Relaxed surfaces of SbAg47S24 (Amm2)

Miller indices refer to the conventional cell with roughly a = 14.3 Å, b = 14.9 Å, c = 14.0 Å. A slab's termination, or an adsorbate's site, needn't be the most stable one. Unless it was free, the lattice is the bulk crystal's, which may come from another functional.

A (100) slab (47 Ag, 24 S and 1 Sb atoms), relaxed in r2SCAN with the first 24 atoms held:
72
Lattice="10.234 0 0 -0.6701 10.212 0 0 0 26.3551" pbc="T T F"
Ag 3.687 1.145 12.008
S 6.111 1.14 12.008
S 1.255 1.34 12.008
Ag 8.022 3.06 12.008
Ag 0.901 3.754 12.008
Ag 4.362 4.658 12.008
S 0.737 6.173 12.008
Ag 8.57 6.393 12.008
S 6.165 6.582 12.008
Ag 2.528 8.205 12.008
Ag 5.818 8.97 12.008
Ag 8.967 9.575 12.008
Ag 1.95 2.083 14.256
Ag 5.61 0.617 14.403
Ag 8.863 1.268 14.396
S 8.556 3.675 14.383
Ag 6.151 3.8 14.362
S 3.742 3.995 14.353
Ag 0.248 5.638 14.403
Ag 3.389 6.387 14.362
Ag 6.674 7.127 14.4
S 3.107 8.779 14.383
Ag 0.685 8.927 14.396
S 8.506 9.083 14.421
S 6.065 0.952 6.907
S 1.443 1.541 6.927
S 0.553 6.114 6.907
S 6.145 6.562 6.913
Ag 3.757 1.26 7.264
Ag 1.011 3.831 7.264
Ag 8.466 6.328 7.265
Ag 5.76 8.862 7.265
Ag 7.524 2.516 7.896
Ag 4.692 5.01 7.935
Ag 2.018 7.673 7.896
Ag 9.54 10.187 7.903
Ag 5.766 0.65 9.471
Ag 1.719 1.835 9.492
Ag 0.271 5.797 9.471
Ag 6.458 6.895 9.462
S 8.613 3.74 9.687
S 3.168 8.839 9.687
S 8.397 8.966 9.664
S 3.603 3.847 9.765
Ag 8.864 1.244 9.992
Ag 6.111 3.732 9.979
Ag 3.323 6.342 9.979
Ag 0.661 8.926 9.992
Ag 8.513 6.281 16.415
Ag 5.71 8.906 16.415
Ag 3.74 1.387 16.475
Ag 1.139 3.822 16.475
S 1.296 1.384 16.615
S 6.034 6.442 16.719
S 6.181 1.165 16.765
Ag 4.196 4.48 16.767
S 0.757 6.244 16.765
Ag 8.045 3.254 16.9
Ag 2.72 8.241 16.9
Ag 8.902 9.505 16.905
Ag 9.81 4.982 18.512
Ag 7.198 7.686 18.466
Ag 4.329 10.115 18.512
Ag 5.814 3.511 19.031
S 3.456 3.69 19.035
Ag 3.122 6.031 19.031
Sb 1.717 1.834 19.105
Ag 8.871 1.371 19.207
Ag 0.787 8.942 19.207
S 8.684 9.273 19.413
S 8.115 3.609 19.465
S 3.07 8.334 19.465
